Relaxed structures: CsK2AsO4

Films of CsK2AsO4 with (100) faces were cut to different thicknesses. Each has the bulk's composition, and bare surfaces. Indices refer to the conventional cell of the ordered crystal (I-42m). The in-plane lattice was held at the bulk's, and all atoms relaxed.

CsK2AsO4 (I-42m), relaxed in PBEsol:
{"group": "I-42m", "cell": {"a": 6.37, "c": 7.847}, "sites": [["As", "2b", 0, 0, 0.5], ["Cs", "2a", 0, 0, 0], ["K", "4d", 0, 0.5, 0.25], ["O", "8i", 0.1568, 0.1568, 0.3767]]}

CsK2AsO4 (I-42m), relaxed in r2SCAN:
{"group": "I-42m", "cell": {"a": 6.396, "c": 7.875}, "sites": [["As", "2b", 0, 0, 0.5], ["Cs", "2a", 0, 0, 0], ["K", "4d", 0, 0.5, 0.25], ["O", "8i", 0.1553, 0.1553, 0.378]]}

CsK2AsO4 (I-42m), relaxed in r2SCAN+D3(BJ):
{"group": "I-42m", "cell": {"a": 6.371, "c": 7.784}, "sites": [["As", "2b", 0, 0, 0.5], ["Cs", "2a", 0, 0, 0], ["K", "4d", 0, 0.5, 0.25], ["O", "8i", 0.1559, 0.1559, 0.3771]]}

The (100) surface of CsK2AsO4 (I-42m), 6.4 Å film, relaxed in HSE06:
16
Lattice="6.3938 0 0 0 8.0343 0 0 0 18.1831" pbc="T T F"
Cs 3.197 4.017 6.544
O 3.454 1.387 7.121
O 2.94 6.647 7.121
As 3.197 0 8.026
K 6.181 1.689 8.061
K 0.213 6.345 8.061
O 1.841 0.187 9.05
O 5.038 3.83 9.133
O 1.356 4.204 9.133
O 4.553 7.847 9.05
K 2.984 2.328 10.122
K 3.41 5.706 10.122
As 0 4.017 10.157
O 0.257 2.63 11.062
O 6.136 5.404 11.062
Cs 0 0 11.639

The (100) surface of CsK2AsO4 (I-42m), 6.4 Å film, relaxed in PBEsol:
16
Lattice="6.3701 0 0 0 7.847 0 0 0 18.1831" pbc="T T F"
Cs 3.185 3.924 6.497
O 3.451 1.389 7.139
O 2.919 6.458 7.139
As 3.185 0 8.063
K 6.166 1.644 8.058
K 0.204 6.203 8.058
O 1.817 0.178 9.099
O 5.002 3.745 9.084
O 1.368 4.102 9.084
O 4.553 7.669 9.099
K 2.981 2.279 10.125
As 0 3.924 10.12
K 3.389 5.568 10.125
O 0.266 2.535 11.044
O 6.104 5.312 11.044
Cs 0 0 11.686

The (100) surface of CsK2AsO4 (I-42m), 6.4 Å film, relaxed in r2SCAN:
16
Lattice="6.3956 0 0 0 7.8754 0 0 0 18.1831" pbc="T T F"
Cs 3.198 3.938 6.441
O 3.398 1.39 7.182
O 2.998 6.485 7.182
As 3.198 0 8.1
K 6.236 1.647 8.067
K 0.16 6.228 8.067
O 1.835 0.133 9.131
O 5.033 3.805 9.052
O 1.363 4.07 9.052
O 4.561 7.743 9.131
K 3.038 2.291 10.116
As 0 3.938 10.083
K 3.357 5.585 10.116
O 0.2 2.547 11.001
O 6.196 5.328 11.001
Cs 0 0 11.743

The (100) surface of CsK2AsO4 (I-42m), 6.4 Å film, relaxed in r2SCAN+D3(BJ):
16
Lattice="6.3705 0 0 0 7.7856 0 0 0 18.1831" pbc="T T F"
Cs 3.185 3.893 6.377
O 3.369 1.387 7.178
O 3.001 6.399 7.178
As 3.185 0 8.103
K 6.233 1.633 8.056
K 0.137 6.152 8.056
O 5.009 3.775 9.048
O 1.361 4.011 9.048
O 1.824 0.118 9.135
O 4.547 7.668 9.135
K 3.048 2.26 10.128
As 0 3.893 10.08
K 3.322 5.526 10.128
O 0.184 2.506 11.005
O 6.187 5.279 11.005
Cs 0 0 11.806

The (100) surface of CsK2AsO4 (I-42m), 9.6 Å film, relaxed in HSE06:
24
Lattice="6.3938 0 0 0 8.0343 0 0 0 21.368" pbc="T T F"
O 3.733 1.325 6.669
O 2.661 6.709 6.669
As 3.197 0 7.554
K 6.146 1.691 7.568
Cs 3.197 4.017 7.588
K 0.248 6.343 7.568
O 1.911 0.497 8.57
O 4.482 7.537 8.57
O 5.398 3.062 9.692
O 0.996 4.972 9.692
Cs 0 0 10.684
K 3.197 1.798 10.684
As 0 4.017 10.684
K 3.197 6.237 10.684
O 0.996 3.062 11.676
O 5.398 4.972 11.676
O 4.482 0.497 12.798
O 1.911 7.537 12.798
As 3.197 0 13.814
K 0.248 1.691 13.8
Cs 3.197 4.017 13.78
K 6.146 6.343 13.8
O 2.661 1.325 14.699
O 3.733 6.709 14.699

The (100) surface of CsK2AsO4 (I-42m), 9.6 Å film, relaxed in PBEsol:
24
Lattice="6.3701 0 0 0 7.847 0 0 0 21.368" pbc="T T F"
O 3.735 1.331 6.666
O 2.635 6.516 6.666
As 3.185 0 7.558
K 6.127 1.664 7.566
K 0.243 6.183 7.566
Cs 3.185 3.924 7.702
O 1.891 0.505 8.591
O 4.479 7.342 8.591
O 5.361 2.964 9.683
O 1.009 4.883 9.683
Cs 0 0 10.684
K 3.185 1.729 10.684
As 0 3.924 10.684
K 3.185 6.118 10.684
O 1.009 2.964 11.685
O 5.361 4.883 11.685
O 4.479 0.505 12.777
O 1.891 7.342 12.777
Cs 3.185 3.924 13.666
As 3.185 0 13.81
K 0.243 1.664 13.802
K 6.127 6.183 13.802
O 2.635 1.331 14.702
O 3.735 6.516 14.702

The (100) surface of CsK2AsO4 (I-42m), 9.6 Å film, relaxed in r2SCAN:
24
Lattice="6.3956 0 0 0 7.8754 0 0 0 21.368" pbc="T T F"
O 3.761 1.312 6.649
O 2.635 6.563 6.649
As 3.198 0 7.541
K 6.164 1.673 7.543
K 0.231 6.203 7.543
Cs 3.198 3.938 7.687
O 1.919 0.52 8.567
O 4.477 7.355 8.567
O 5.396 2.981 9.69
O 1 4.895 9.69
Cs 0 0 10.684
K 3.198 1.736 10.684
As 0 3.938 10.684
K 3.198 6.139 10.684
O 1 2.981 11.678
O 5.396 4.895 11.678
O 4.477 0.52 12.801
O 1.919 7.355 12.801
Cs 3.198 3.938 13.681
As 3.198 0 13.827
K 0.231 1.673 13.825
K 6.164 6.203 13.825
O 2.635 1.312 14.719
O 3.761 6.563 14.719

The (100) surface of CsK2AsO4 (I-42m), 9.6 Å film, relaxed in r2SCAN+D3(BJ):
24
Lattice="6.3705 0 0 0 7.7856 0 0 0 21.368" pbc="T T F"
O 3.767 1.299 6.641
O 2.604 6.486 6.641
As 3.185 0 7.538
K 6.157 1.671 7.531
K 0.214 6.114 7.531
Cs 3.185 3.893 7.711
O 1.917 0.538 8.565
O 4.454 7.247 8.565
O 5.371 2.939 9.689
O 0.999 4.847 9.689
Cs 0 0 10.684
K 3.185 1.717 10.684
As 0 3.893 10.684
K 3.185 6.068 10.684
O 0.999 2.939 11.679
O 5.371 4.847 11.679
O 4.454 0.538 12.803
O 1.917 7.247 12.803
Cs 3.185 3.893 13.657
As 3.185 0 13.831
K 0.214 1.671 13.837
K 6.157 6.114 13.837
O 2.604 1.299 14.727
O 3.767 6.486 14.727

The (100) surface of CsK2AsO4 (I-42m), 12.7 Å film, relaxed in HSE06:
32
Lattice="6.3938 0 0 0 8.0343 0 0 0 24.5529" pbc="T T F"
O 3.674 1.333 6.779
O 2.72 6.701 6.779
Cs 3.197 4.017 7.383
As 3.197 0 7.677
K 6.119 1.682 7.742
K 0.275 6.352 7.742
O 1.877 0.405 8.697
O 4.517 7.63 8.697
O 5.234 3.28 9.63
O 1.16 4.755 9.63
K 3.116 1.933 10.533
K 3.278 6.101 10.533
As 0 4.017 10.631
Cs 0 0 11.058
O 0.793 2.887 11.614
O 5.601 5.148 11.614
O 3.99 1.13 12.939
O 2.404 6.904 12.939
Cs 3.197 4.017 13.495
As 3.197 0 13.922
K 6.312 2.084 14.02
K 0.081 5.95 14.02
O 2.037 0.737 14.922
O 4.357 7.297 14.922
O 5.074 3.613 15.856
O 1.32 4.422 15.856
K 2.922 2.335 16.811
K 3.472 5.699 16.811
As 0 4.017 16.876
Cs 0 0 17.17
O 0.477 2.684 17.774
O 5.916 5.351 17.774

The (100) surface of CsK2AsO4 (I-42m), 12.7 Å film, relaxed in PBEsol:
32
Lattice="6.3701 0 0 0 7.847 0 0 0 24.5529" pbc="T T F"
O 3.696 1.332 6.748
O 2.674 6.515 6.748
Cs 3.185 3.924 7.562
As 3.185 0 7.656
K 6.108 1.65 7.697
K 0.263 6.197 7.697
O 1.862 0.434 8.691
O 4.509 7.413 8.691
O 5.243 3.117 9.647
O 1.127 4.73 9.647
K 3.121 1.858 10.565
K 3.249 5.989 10.565
As 0 3.924 10.657
Cs 0 0 10.99
O 0.865 2.833 11.651
O 5.505 5.014 11.651
O 4.05 1.091 12.902
O 2.32 6.757 12.902
Cs 3.185 3.924 13.563
As 3.185 0 13.896
K 6.306 2.065 13.988
K 0.064 5.782 13.988
O 2.058 0.806 14.906
O 4.313 7.041 14.906
O 5.047 3.49 15.862
O 1.323 4.357 15.862
K 2.922 2.274 16.856
As 0 3.924 16.897
K 3.448 5.573 16.856
Cs 0 0 16.99
O 0.511 2.592 17.805
O 5.859 5.255 17.805

The (100) surface of CsK2AsO4 (I-42m), 12.7 Å film, relaxed in r2SCAN:
32
Lattice="6.3956 0 0 0 7.8754 0 0 0 24.5529" pbc="T T F"
O 3.714 1.318 6.721
O 2.681 6.557 6.721
Cs 3.198 3.938 7.547
As 3.198 0 7.627
K 6.142 1.653 7.661
K 0.254 6.222 7.661
O 1.887 0.443 8.654
O 4.509 7.432 8.654
O 5.293 3.11 9.654
O 1.103 4.765 9.654
K 3.142 1.856 10.561
K 3.253 6.019 10.561
As 0 3.938 10.654
Cs 0 0 10.986
O 0.879 2.87 11.643
O 5.516 5.005 11.643
O 4.077 1.068 12.91
O 2.319 6.808 12.91
Cs 3.198 3.938 13.567
As 3.198 0 13.899
K 6.34 2.082 13.992
K 0.056 5.794 13.992
O 2.095 0.828 14.899
O 4.301 7.048 14.899
O 5.085 3.495 15.899
O 1.311 4.381 15.899
K 2.944 2.284 16.892
As 0 3.938 16.926
K 3.451 5.591 16.892
Cs 0 0 17.006
O 0.516 2.62 17.832
O 5.879 5.256 17.832

The (100) surface of CsK2AsO4 (I-42m), 12.7 Å film, relaxed in r2SCAN+D3(BJ):
32
Lattice="6.3705 0 0 0 7.7856 0 0 0 24.5529" pbc="T T F"
O 3.718 1.309 6.703
O 2.653 6.477 6.703
As 3.185 0 7.613
K 6.135 1.645 7.626
Cs 3.185 3.893 7.613
K 0.235 6.141 7.626
O 1.884 0.462 8.642
O 4.487 7.324 8.642
O 5.3 3.026 9.662
O 1.071 4.76 9.662
K 3.145 1.818 10.581
K 3.226 5.967 10.581
As 0 3.893 10.661
Cs 0 0 10.958
O 0.916 2.859 11.65
O 5.454 4.926 11.65
O 4.102 1.034 12.903
O 2.269 6.752 12.903
Cs 3.185 3.893 13.595
As 3.185 0 13.892
K 6.33 2.074 13.972
K 0.041 5.711 13.972
O 2.115 0.867 14.891
O 4.256 6.919 14.891
O 5.069 3.431 15.91
O 1.301 4.355 15.91
Cs 0 0 16.94
K 2.95 2.248 16.927
As 0 3.893 16.94
K 3.421 5.537 16.927
O 0.532 2.584 17.85
O 5.838 5.201 17.85

The (100) surface of CsK2AsO4 (I-42m), 15.9 Å film, relaxed in HSE06:
40
Lattice="6.3938 0 0 0 8.0343 0 0 0 27.7378" pbc="T T F"
O 3.688 1.332 6.734
O 2.706 6.702 6.734
Cs 3.197 4.017 7.478
As 3.197 0 7.632
K 6.138 1.664 7.627
K 0.256 6.37 7.627
O 1.887 0.437 8.648
O 4.506 7.597 8.648
O 5.348 3.124 9.623
O 1.046 4.91 9.623
K 3.176 1.907 10.586
As 0 4.017 10.618
K 3.218 6.127 10.586
Cs 0 0 10.904
O 0.941 3.009 11.607
O 5.453 5.026 11.607
O 4.177 0.976 12.887
O 2.217 7.058 12.887
As 3.197 0 13.869
K 0 2.057 13.869
Cs 3.197 4.017 13.869
K 0 5.977 13.869
O 2.217 0.976 14.851
O 4.177 7.058 14.851
O 5.453 3.009 16.131
O 0.941 5.026 16.131
Cs 0 0 16.834
As 0 4.017 17.119
K 3.218 1.907 17.152
K 3.176 6.127 17.152
O 1.046 3.124 18.115
O 5.348 4.91 18.115
O 4.506 0.437 19.09
O 1.887 7.597 19.09
As 3.197 0 20.106
K 0.256 1.664 20.11
K 6.138 6.37 20.11
Cs 3.197 4.017 20.259
O 2.706 1.332 21.003
O 3.688 6.702 21.003

The (100) surface of CsK2AsO4 (I-42m), 15.9 Å film, relaxed in PBEsol:
40
Lattice="6.3701 0 0 0 7.847 0 0 0 27.7378" pbc="T T F"
O 3.7 1.334 6.73
O 2.67 6.513 6.73
As 3.185 0 7.636
K 6.123 1.638 7.618
Cs 3.185 3.924 7.637
K 0.247 6.209 7.618
O 1.868 0.456 8.667
O 4.502 7.391 8.667
O 5.335 2.999 9.645
O 1.035 4.848 9.645
K 3.168 1.843 10.612
As 0 3.924 10.65
K 3.202 6.004 10.612
Cs 0 0 10.881
O 0.977 2.931 11.646
O 5.393 4.916 11.646
O 4.177 0.978 12.874
O 2.193 6.869 12.874
As 3.185 0 13.869
K 0 2.003 13.869
Cs 3.185 3.924 13.869
K 0 5.844 13.869
O 2.193 0.978 14.863
O 4.177 6.869 14.863
O 5.393 2.931 16.092
O 0.977 4.916 16.092
Cs 0 0 16.857
K 3.202 1.843 17.126
As 0 3.924 17.088
K 3.168 6.004 17.126
O 1.035 2.999 18.093
O 5.335 4.848 18.093
O 4.502 0.456 19.071
O 1.868 7.391 19.071
As 3.185 0 20.102
K 0.247 1.638 20.12
Cs 3.185 3.924 20.101
K 6.123 6.209 20.12
O 2.67 1.334 21.008
O 3.7 6.513 21.008

The (100) surface of CsK2AsO4 (I-42m), 15.9 Å film, relaxed in r2SCAN:
40
Lattice="6.3956 0 0 0 7.8754 0 0 0 27.7378" pbc="T T F"
O 3.72 1.319 6.702
O 2.675 6.556 6.702
As 3.198 0 7.607
K 6.161 1.641 7.575
Cs 3.198 3.938 7.625
K 0.234 6.235 7.575
O 1.895 0.467 8.631
O 4.501 7.408 8.631
O 5.395 2.988 9.644
O 1.001 4.887 9.644
K 3.191 1.847 10.602
As 0 3.938 10.642
K 3.205 6.028 10.602
Cs 0 0 10.875
O 0.996 2.977 11.633
O 5.399 4.898 11.633
O 4.186 0.971 12.882
O 2.21 6.905 12.882
As 3.198 0 13.869
K 0 2.027 13.869
Cs 3.198 3.938 13.869
K 0 5.848 13.869
O 2.21 0.971 14.856
O 4.186 6.905 14.856
O 5.399 2.977 16.105
O 0.996 4.898 16.105
Cs 0 0 16.863
K 3.205 1.847 17.136
As 0 3.938 17.096
K 3.191 6.028 17.136
O 1.001 2.988 18.094
O 5.395 4.887 18.094
O 4.501 0.467 19.107
O 1.895 7.408 19.107
As 3.198 0 20.131
Cs 3.198 3.938 20.113
K 0.234 1.641 20.163
K 6.161 6.235 20.163
O 2.675 1.319 21.036
O 3.72 6.556 21.036

The (100) surface of CsK2AsO4 (I-42m), 15.9 Å film, relaxed in r2SCAN+D3(BJ):
40
Lattice="6.3705 0 0 0 7.7856 0 0 0 27.7378" pbc="T T F"
O 3.724 1.309 6.7
O 2.647 6.477 6.7
As 3.185 0 7.609
K 6.153 1.636 7.565
K 0.217 6.149 7.565
Cs 3.185 3.893 7.68
O 1.891 0.484 8.634
O 4.479 7.302 8.634
O 5.386 2.929 9.66
O 0.984 4.856 9.66
K 3.182 1.823 10.619
K 3.189 5.963 10.619
As 0 3.893 10.657
Cs 0 0 10.874
O 1.012 2.952 11.649
O 5.359 4.834 11.649
O 4.174 0.966 12.881
O 2.196 6.819 12.881
As 3.185 0 13.869
K 0 2.01 13.869
Cs 3.185 3.893 13.869
K 0 5.776 13.869
O 2.196 0.966 14.856
O 4.174 6.819 14.856
O 5.359 2.952 16.089
O 1.012 4.834 16.089
Cs 0 0 16.864
K 3.189 1.823 17.119
As 0 3.893 17.081
K 3.182 5.963 17.119
O 0.984 2.929 18.078
O 5.386 4.856 18.078
O 4.479 0.484 19.104
O 1.891 7.302 19.104
As 3.185 0 20.129
Cs 3.185 3.893 20.058
K 0.217 1.636 20.173
K 6.153 6.149 20.173
O 2.647 1.309 21.038
O 3.724 6.477 21.038
